Relaxed structures from a DFT study of Cr on Ga's site in GaAs (F-43m)

They can include metastable forms and reference structures, such as a clean host or a free molecule. Learned potentials proposed many of the starting structures, and made any amorphous part.

A periodic cell (As108CrGa107, charge +1, net moment 2 μB), relaxed in HSE06:
216
Lattice="0 0 -17.0037 17.0042 0 0 0 -17.0043 0" pbc="T T T"
Ga 14.168 -14.168 -16.987
Ga 11.339 -11.339 -17.001
Ga 5.668 -5.668 -17
Ga 2.84 -2.84 -16.991
Cr 0.018 -0.015 -16.986
As 1.416 -15.576 -15.588
As 7.087 -15.587 -15.587
As 12.744 -15.585 -15.587
As 4.251 -12.752 -15.583
As 9.917 -12.752 -15.588
As 15.585 -12.744 -15.587
As 1.417 -9.916 -15.587
As 7.084 -9.919 -15.586
As 12.752 -9.917 -15.588
As 4.251 -7.085 -15.587
As 9.919 -7.083 -15.586
As 15.587 -7.087 -15.587
As 1.416 -4.256 -15.588
As 7.085 -4.251 -15.587
As 12.752 -4.251 -15.584
As 4.256 -1.417 -15.588
As 9.916 -1.417 -15.587
As 15.578 -1.415 -15.591
Ga 14.156 -16.982 -14.16
Ga 5.671 -14.172 -14.172
Ga 11.329 -14.163 -14.165
Ga 16.982 -14.156 -14.159
Ga 2.832 -11.331 -14.172
Ga 8.502 -11.335 -14.17
Ga 14.163 -11.329 -14.165
Ga 0 -8.501 -14.169
Ga 5.668 -8.501 -14.17
Ga 11.335 -8.502 -14.17
Ga 2.838 -5.672 -14.166
Ga 8.501 -5.668 -14.17
Ga 14.172 -5.671 -14.172
Ga 0.013 -2.84 -14.164
Ga 5.672 -2.838 -14.166
Ga 11.332 -2.832 -14.172
Ga 2.841 -0.013 -14.163
Ga 8.501 0 -14.169
As 4.25 -15.584 -12.754
As 9.917 -15.587 -12.753
As 1.421 -12.752 -12.753
As 7.084 -12.753 -12.753
As 12.751 -12.751 -12.752
As 4.251 -9.918 -12.753
As 9.918 -9.918 -12.753
As 15.587 -9.917 -12.753
As 1.417 -7.085 -12.753
As 7.085 -7.085 -12.753
As 12.753 -7.084 -12.753
As 4.251 -4.251 -12.753
As 9.918 -4.251 -12.753
As 15.584 -4.25 -12.755
As 7.085 -1.417 -12.753
As 12.752 -1.42 -12.754
As 15.586 -15.586 -12.745
As 1.416 -1.416 -12.748
Ga 11.335 -16.998 -11.335
Ga 2.832 -14.172 -11.333
Ga 8.501 -14.169 -11.334
Ga 14.164 -14.164 -11.33
Ga 5.668 -11.335 -11.336
Ga 11.334 -11.334 -11.334
Ga 16.998 -11.335 -11.335
Ga 2.834 -8.501 -11.336
Ga 8.502 -8.502 -11.336
Ga 14.169 -8.501 -11.334
Ga 0.004 -5.668 -11.336
Ga 5.669 -5.669 -11.335
Ga 11.335 -5.668 -11.336
Ga 2.838 -2.838 -11.332
Ga 8.501 -2.834 -11.336
Ga 14.172 -2.832 -11.334
Ga 0.001 -0.001 -11.329
Ga 5.668 -0.004 -11.336
As 1.417 -15.587 -9.918
As 7.084 -15.588 -9.92
As 12.752 -15.587 -9.918
As 4.251 -12.753 -9.92
As 9.918 -12.753 -9.918
As 15.586 -12.752 -9.918
As 1.418 -9.919 -9.921
As 7.085 -9.919 -9.919
As 12.753 -9.918 -9.918
As 4.251 -7.085 -9.919
As 9.919 -7.085 -9.92
As 15.588 -7.084 -9.921
As 1.417 -4.251 -9.919
As 7.085 -4.251 -9.919
As 12.753 -4.251 -9.921
As 4.251 -1.417 -9.919
As 9.919 -1.418 -9.921
As 15.587 -1.417 -9.918
Ga 8.503 -17.001 -8.501
Ga 0 -14.169 -8.502
Ga 5.67 -14.169 -8.503
Ga 11.335 -14.169 -8.5
Ga 2.834 -11.335 -8.502
Ga 8.502 -11.335 -8.502
Ga 14.169 -11.335 -8.5
Ga 5.668 -8.502 -8.503
Ga 11.335 -8.502 -8.502
Ga 17.001 -8.503 -8.501
Ga 2.834 -5.668 -8.503
Ga 8.502 -5.668 -8.503
Ga 14.169 -5.67 -8.503
Ga 0 -2.835 -8.503
Ga 5.668 -2.834 -8.503
Ga 11.335 -2.834 -8.503
Ga 2.835 0 -8.503
Ga 14.169 0 -8.502
As 4.251 -15.587 -7.087
As 9.922 -15.588 -7.082
As 15.586 -15.586 -7.087
As 1.416 -12.752 -7.087
As 7.086 -12.753 -7.086
As 12.754 -12.754 -7.083
As 4.251 -9.918 -7.086
As 9.919 -9.919 -7.085
As 15.588 -9.922 -7.082
As 1.418 -7.083 -7.085
As 7.085 -7.085 -7.086
As 12.753 -7.086 -7.086
As 4.251 -4.251 -7.086
As 9.918 -4.251 -7.086
As 15.587 -4.251 -7.088
As 1.417 -1.417 -7.089
As 7.083 -1.418 -7.085
As 12.752 -1.416 -7.087
Ga 5.669 -16.998 -5.669
Ga 2.839 -14.163 -5.675
Ga 8.504 -14.169 -5.669
Ga 14.172 -14.172 -5.668
Ga 0.003 -11.339 -5.665
Ga 5.67 -11.334 -5.67
Ga 11.336 -11.336 -5.668
Ga 2.834 -8.502 -5.669
Ga 8.502 -8.502 -5.669
Ga 14.169 -8.504 -5.669
Ga 5.668 -5.668 -5.669
Ga 11.334 -5.67 -5.67
Ga 16.998 -5.669 -5.67
Ga 2.832 -2.832 -5.673
Ga 8.502 -2.834 -5.669
Ga 14.163 -2.839 -5.675
Ga 0 0 -5.677
Ga 11.339 -0.003 -5.666
As 1.417 -15.585 -4.26
As 7.087 -15.587 -4.252
As 4.252 -12.751 -4.253
As 9.921 -12.754 -4.251
As 1.416 -9.917 -4.252
As 7.086 -9.918 -4.251
As 12.754 -9.921 -4.251
As 4.251 -7.084 -4.252
As 9.918 -7.086 -4.251
As 15.586 -7.087 -4.252
As 1.42 -4.251 -4.252
As 7.084 -4.251 -4.252
As 12.751 -4.252 -4.253
As 4.25 -1.42 -4.252
As 9.917 -1.416 -4.252
As 15.585 -1.417 -4.26
As 12.759 -15.586 -4.245
As 15.586 -12.759 -4.245
Ga 2.844 -16.982 -2.848
Ga 0.017 -14.168 -2.837
Ga 5.674 -14.164 -2.841
Ga 11.336 -14.172 -2.832
Ga 2.839 -11.329 -2.841
Ga 8.504 -11.335 -2.836
Ga 14.172 -11.336 -2.832
Ga 0 -8.502 -2.835
Ga 5.67 -8.501 -2.836
Ga 11.335 -8.504 -2.836
Ga 2.832 -5.671 -2.833
Ga 8.501 -5.67 -2.836
Ga 14.164 -5.675 -2.841
Ga 5.671 -2.832 -2.832
Ga 11.329 -2.839 -2.841
Ga 16.981 -2.845 -2.848
Ga 8.502 0 -2.835
Ga 14.167 -0.018 -2.837
As 4.259 -15.586 -1.418
As 9.917 -15.586 -1.418
As 15.611 -15.612 -1.393
As 7.087 -12.752 -1.418
As 12.759 -12.759 -1.418
As 1.417 -12.744 -1.419
As 4.251 -9.917 -1.418
As 9.922 -9.922 -1.417
As 15.586 -9.917 -1.418
As 1.417 -7.087 -1.418
As 7.084 -7.084 -1.417
As 12.752 -7.087 -1.418
As 9.917 -4.251 -1.418
As 15.586 -4.259 -1.418
As 4.249 -4.25 -1.42
As 1.413 -1.414 -1.426
As 7.086 -1.417 -1.418
As 12.744 -1.417 -1.419
Ga 2.845 -14.156 -0.023
Ga 8.502 -14.169 0
Ga 0 -11.328 0
Ga 5.669 -11.335 -0.007
Ga 2.835 -8.501 0
Ga 8.503 -8.503 -0.003
Ga 14.169 -8.502 0
Ga 0 -5.675 0
Ga 11.335 -5.669 -0.007
Ga 8.501 -2.835 0
Ga 14.156 -2.845 -0.023
Ga 5.675 -0.001 0
Ga 11.327 0 0

A periodic cell (As108CrGa107, net moment 3 μB), relaxed in HSE06:
216
Lattice="0 0 -17.0037 17.0042 0 0 0 -17.0043 0" pbc="T T T"
Ga 14.158 -14.196 -16.995
Ga 0.002 -5.671 -17
Ga 11.34 -5.665 -17
Ga 14.179 -2.836 -16.991
Ga 0.003 -0.005 -16.998
As 1.42 -15.588 -15.586
As 7.09 -15.586 -15.597
As 4.253 -12.753 -15.589
As 9.921 -12.775 -15.599
As 15.581 -12.763 -15.586
As 1.416 -9.922 -15.587
As 7.089 -9.924 -15.589
As 12.751 -9.924 -15.589
As 4.259 -7.084 -15.589
As 9.921 -7.085 -15.588
As 15.589 -7.089 -15.585
As 1.424 -4.257 -15.585
As 12.76 -4.255 -15.579
As 7.098 -4.237 -15.592
As 4.252 -1.417 -15.589
As 9.973 -1.409 -15.587
As 15.603 -1.425 -15.574
As 12.797 -15.656 -15.542
Ga 8.518 -17 -14.183
Ga 0.004 -14.173 -14.168
Ga 5.673 -14.173 -14.175
Ga 11.345 -14.195 -14.181
Ga 2.837 -11.337 -14.171
Ga 8.51 -11.349 -14.178
Ga 14.169 -11.34 -14.171
Ga 0.002 -8.505 -14.169
Ga 5.675 -8.504 -14.172
Ga 11.338 -8.505 -14.171
Ga 2.841 -5.672 -14.169
Ga 8.508 -5.663 -14.173
Ga 14.175 -5.674 -14.166
Ga 0.012 -2.843 -14.163
Ga 5.673 -2.832 -14.174
Ga 11.35 -2.839 -14.157
Ga 2.837 -0.002 -14.169
Ga 14.219 -0.016 -14.121
As 4.254 -15.587 -12.756
As 1.419 -12.751 -12.754
As 7.088 -12.756 -12.756
As 12.755 -12.762 -12.759
As 4.254 -9.918 -12.756
As 9.92 -9.925 -12.759
As 15.587 -9.922 -12.753
As 1.42 -7.087 -12.753
As 7.089 -7.082 -12.758
As 12.755 -7.089 -12.752
As 4.257 -4.251 -12.755
As 7.095 -1.416 -12.762
As 9.923 -15.591 -12.75
As 15.616 -15.585 -12.725
As 9.925 -4.254 -12.748
As 15.592 -4.256 -12.749
As 1.424 -1.42 -12.749
As 12.767 -1.426 -12.736
Ga 5.674 -17.002 -11.341
Ga 2.836 -14.171 -11.338
Ga 8.504 -14.171 -11.337
Ga 14.173 -14.173 -11.332
Ga 0.001 -11.337 -11.335
Ga 5.67 -11.336 -11.341
Ga 11.336 -11.341 -11.34
Ga 2.836 -8.503 -11.336
Ga 8.505 -8.503 -11.342
Ga 14.172 -8.505 -11.335
Ga 0.004 -5.672 -11.333
Ga 5.672 -5.67 -11.338
Ga 11.341 -5.672 -11.334
Ga 2.84 -2.837 -11.335
Ga 8.507 -2.834 -11.338
Ga 14.178 -2.844 -11.323
Ga 0.017 -0.006 -11.32
Ga 11.342 -0.005 -11.333
As 1.423 -15.585 -9.914
As 7.086 -15.587 -9.92
As 12.755 -15.588 -9.916
As 4.25 -12.75 -9.924
As 9.92 -12.753 -9.92
As 15.587 -12.751 -9.917
As 1.417 -9.918 -9.92
As 7.085 -9.916 -9.925
As 12.753 -9.922 -9.92
As 4.252 -7.084 -9.921
As 9.92 -7.086 -9.922
As 15.587 -7.087 -9.917
As 1.419 -4.251 -9.917
As 7.087 -4.25 -9.923
As 12.755 -4.257 -9.912
As 4.256 -1.417 -9.921
As 9.921 -1.418 -9.917
As 15.592 -1.42 -9.912
Ga -0.001 -14.17 -8.501
Ga 5.666 -14.168 -8.508
Ga 11.336 -14.17 -8.501
Ga 2.833 -11.336 -8.503
Ga 8.501 -11.332 -8.508
Ga 14.17 -11.336 -8.5
Ga 0 -8.503 -8.5
Ga 5.668 -8.501 -8.504
Ga 11.336 -8.499 -8.504
Ga 2.835 -5.669 -8.501
Ga 8.503 -5.669 -8.505
Ga 14.172 -5.672 -8.495
Ga 0.002 -2.837 -8.496
Ga 5.671 -2.835 -8.504
Ga 11.338 -2.836 -8.5
Ga 2.832 -0.001 -8.504
Ga 8.502 -0.001 -8.502
Ga 14.172 -0.002 -8.5
As 4.239 -15.583 -7.097
As 9.917 -15.586 -7.087
As 15.585 -15.587 -7.083
As 1.413 -12.75 -7.086
As 12.752 -12.752 -7.084
As 7.08 -12.746 -7.095
As 4.249 -9.916 -7.088
As 9.916 -9.911 -7.092
As 15.585 -9.917 -7.083
As 1.415 -7.084 -7.084
As 7.084 -7.082 -7.088
As 12.752 -7.084 -7.078
As 9.918 -4.252 -7.085
As 15.586 -4.251 -7.079
As 4.25 -4.249 -7.086
As 1.415 -1.417 -7.08
As 7.083 -1.417 -7.087
As 12.752 -1.417 -7.084
Ga 16.999 -17.002 -5.662
Ga 2.828 -14.168 -5.67
Ga 8.495 -14.164 -5.679
Ga 14.166 -14.172 -5.665
Ga 5.665 -11.333 -5.671
Ga 11.333 -11.326 -5.678
Ga 17 -11.336 -5.666
Ga 2.832 -8.501 -5.668
Ga 8.501 -8.497 -5.67
Ga 14.168 -8.504 -5.661
Ga -0.002 -5.669 -5.664
Ga 5.668 -5.666 -5.669
Ga 11.334 -5.662 -5.66
Ga 2.833 -2.835 -5.665
Ga 8.503 -2.835 -5.669
Ga 14.167 -2.832 -5.664
Ga 5.647 -0.001 -5.689
Ga 11.333 0 -5.668
As 7.046 -15.575 -4.29
As 4.242 -12.747 -4.256
As 9.909 -12.734 -4.273
As 1.411 -9.916 -4.252
As 7.081 -9.912 -4.256
As 4.248 -7.082 -4.253
As 7.085 -4.25 -4.251
As 4.25 -1.417 -4.253
As 9.91 -1.41 -4.252
As 1.416 -15.587 -4.25
As 12.744 -15.585 -4.248
As 15.584 -12.756 -4.249
As 12.751 -9.924 -4.247
As 9.919 -7.085 -4.249
As 15.582 -7.082 -4.247
As 1.413 -4.25 -4.249
As 12.748 -4.238 -4.239
As 15.577 -1.415 -4.241
Ga 8.452 -16.988 -2.885
Ga 11.306 -14.16 -2.856
Ga 14.156 -16.999 -2.82
Ga -0.001 -14.171 -2.832
Ga 5.658 -14.164 -2.842
Ga 2.829 -11.332 -2.835
Ga 8.497 -11.33 -2.84
Ga 14.162 -11.349 -2.827
Ga 5.666 -8.498 -2.835
Ga 11.336 -8.504 -2.832
Ga 16.998 -8.503 -2.831
Ga 2.831 -5.668 -2.833
Ga 8.503 -5.665 -2.833
Ga 14.167 -5.663 -2.828
Ga 5.668 -2.834 -2.833
Ga 11.331 -2.81 -2.817
Ga 17.002 -2.833 -2.829
Ga 2.834 -0.001 -2.834
As 9.849 -15.573 -1.492
As 4.25 -15.586 -1.419
As 15.59 -15.591 -1.413
As 1.416 -12.753 -1.417
As 12.741 -12.775 -1.416
As 7.065 -12.736 -1.428
As 4.244 -9.912 -1.42
As 9.919 -9.923 -1.417
As 15.582 -9.925 -1.416
As 1.414 -7.086 -1.417
As 7.087 -7.085 -1.417
As 12.752 -7.085 -1.415
As 4.251 -4.252 -1.418
As 15.59 -4.253 -1.411
As 9.921 -4.248 -1.415
As 1.419 -1.418 -1.416
As 7.086 -1.41 -1.426
As 12.749 -1.406 -1.366
Cr 11.308 -16.922 -0.025
Ga 2.835 -14.17 0
Ga 8.484 -14.163 -0.032
Ga 5.659 -11.327 -0.003
Ga 11.335 -11.346 -0.001
Ga 17 -11.342 0
Ga 2.832 -8.499 -0.001
Ga 8.505 -8.504 -0.001
Ga 14.169 -8.505 0.001
Ga 5.676 -5.662 -0.002
Ga 2.836 -2.836 0.001
Ga 8.522 -2.809 -0.005
Ga 5.669 0 -0.003
